Relaxed structures from a DFT study of these cases:
- TiCl4 adsorbed on a full inhibitor layer of aniline (bound by aniline → C6H6N* + ½ H2; 1.9 per nm²) on bare Ru(0001)
- the reaction TiCl4 → TiCl3* + Cl* at a full inhibitor layer of aniline (bound by aniline → C6H6N* + ½ H2; 1.9 per nm²) on bare Ru(0001)
- TiCl4 adsorbed on a full inhibitor layer of aniline (bound by aniline → C6H6N* + ½ H2; 1.9 per nm²), less one molecule per cell, on bare Ru(0001)
- the reaction TiCl4 → TiCl3* + Cl* at a full inhibitor layer of aniline (bound by aniline → C6H6N* + ½ H2; 1.9 per nm²), less one molecule per cell, on bare Ru(0001)

They can include metastable forms and reference structures, such as a clean host or a free molecule. Learned potentials proposed many of the starting structures, and made any amorphous part.

A slab (C12Cl4H12N2Ru100Ti), relaxed in r2SCAN+rVV10 with the first 50 atoms held:
131
Lattice="13.485 0 0 -6.7425 11.6784 0 0 0 22.5" pbc="T T F"
Ru 0 1.557 6
Ru 2.697 1.557 6
Ru 5.394 1.557 6
Ru 8.091 1.557 6
Ru 10.788 1.557 6
Ru -1.349 3.893 6
Ru 1.348 3.893 6
Ru 4.045 3.893 6
Ru 6.742 3.893 6
Ru 9.439 3.893 6
Ru -2.697 6.229 6
Ru 0 6.229 6
Ru 2.697 6.229 6
Ru 5.394 6.229 6
Ru 8.091 6.229 6
Ru -4.046 8.564 6
Ru -1.349 8.564 6
Ru 1.348 8.564 6
Ru 4.045 8.564 6
Ru 6.742 8.564 6
Ru -5.394 10.9 6
Ru -2.697 10.9 6
Ru 0 10.9 6
Ru 2.697 10.9 6
Ru 5.394 10.9 6
Ru 1.348 0.779 8.126
Ru 4.045 0.779 8.126
Ru 6.742 0.779 8.126
Ru 9.439 0.779 8.126
Ru 12.136 0.779 8.126
Ru 0 3.114 8.126
Ru 2.697 3.114 8.126
Ru 5.394 3.114 8.126
Ru 8.091 3.114 8.126
Ru 10.788 3.114 8.126
Ru -1.349 5.45 8.126
Ru 1.348 5.45 8.126
Ru 4.045 5.45 8.126
Ru 6.742 5.45 8.126
Ru 9.439 5.45 8.126
Ru -2.697 7.786 8.126
Ru 0 7.786 8.126
Ru 2.697 7.786 8.126
Ru 5.394 7.786 8.126
Ru 8.091 7.786 8.126
Ru -4.046 10.121 8.126
Ru -1.349 10.121 8.126
Ru 1.348 10.121 8.126
Ru 4.045 10.121 8.126
Ru 6.742 10.121 8.126
Ru 2.688 1.568 10.238
Ru 10.803 1.554 10.245
Ru -1.334 3.891 10.245
Ru 9.45 3.909 10.249
Ru -2.704 6.237 10.218
Ru 0.011 6.221 10.235
Ru 5.394 6.231 10.228
Ru 6.745 8.562 10.249
Ru -2.695 10.901 10.227
Ru 8.091 1.546 10.252
Ru -0.002 1.563 10.263
Ru 5.396 1.552 10.258
Ru 1.345 3.91 10.279
Ru 4.049 3.893 10.252
Ru 6.74 3.885 10.251
Ru 2.703 6.233 10.255
Ru 8.078 6.237 10.264
Ru -4.046 8.568 10.263
Ru -1.345 8.552 10.257
Ru 1.352 8.57 10.255
Ru 4.043 8.565 10.255
Ru -5.39 10.906 10.256
Ru -0.001 10.907 10.26
Ru 2.701 10.902 10.259
Ru 5.395 10.905 10.256
Ru 12.171 0.719 12.301
Ru 1.33 0.783 12.294
Ru 4.028 0.827 12.316
Ru 6.751 0.786 12.342
Ru 9.472 0.773 12.314
Ru 2.696 3.124 12.277
Ru 5.39 3.116 12.291
Ru 8.133 3.099 12.278
Ru 10.767 3.117 12.304
Ru 4.049 5.44 12.331
Ru 6.776 5.401 12.335
Ru -1.365 5.482 12.334
Ru 9.48 5.474 12.281
Ru -2.667 7.749 12.294
Ru 0.022 7.779 12.29
Ru 2.683 7.836 12.292
Ru 5.397 7.816 12.33
Ru -4.05 10.129 12.324
Ru -1.316 10.085 12.338
Ru 1.391 10.094 12.288
Ru 4.046 10.144 12.297
Ru 6.72 10.149 12.284
Ru 0.028 3.078 12.367
Ru 1.353 5.47 12.36
Ru 8.117 7.788 12.355
Cl 9.46 2.35 14.249
C 2.945 0.011 14.419
C 5.44 0.032 14.435
C 4.177 0.746 14.447
C 5.625 4.787 14.412
C 6.877 6.937 14.443
N 6.585 0.771 14.454
Ti -0.956 4.945 14.484
C 4.366 5.485 14.477
C 6.872 5.488 14.482
C 4.387 6.918 14.455
C 5.616 7.657 14.462
N 8.033 7.652 14.474
C -2.568 9.563 14.458
C -3.82 10.26 14.48
C -1.315 10.259 14.494
H 2.033 0.545 14.696
H 5.642 3.725 14.674
H -2.569 8.509 14.742
H 7.38 0.213 14.767
Cl -0.224 2.737 14.815
H 8.81 7.052 14.759
H 3.483 7.444 14.755
H 4.188 1.746 14.867
H 3.512 4.982 14.917
H 7.755 4.982 14.863
Cl 1.06 6.042 14.864
H 5.632 8.657 14.882
H -4.692 9.74 14.86
H -0.438 9.756 14.893
Cl -2.624 5.653 15.85
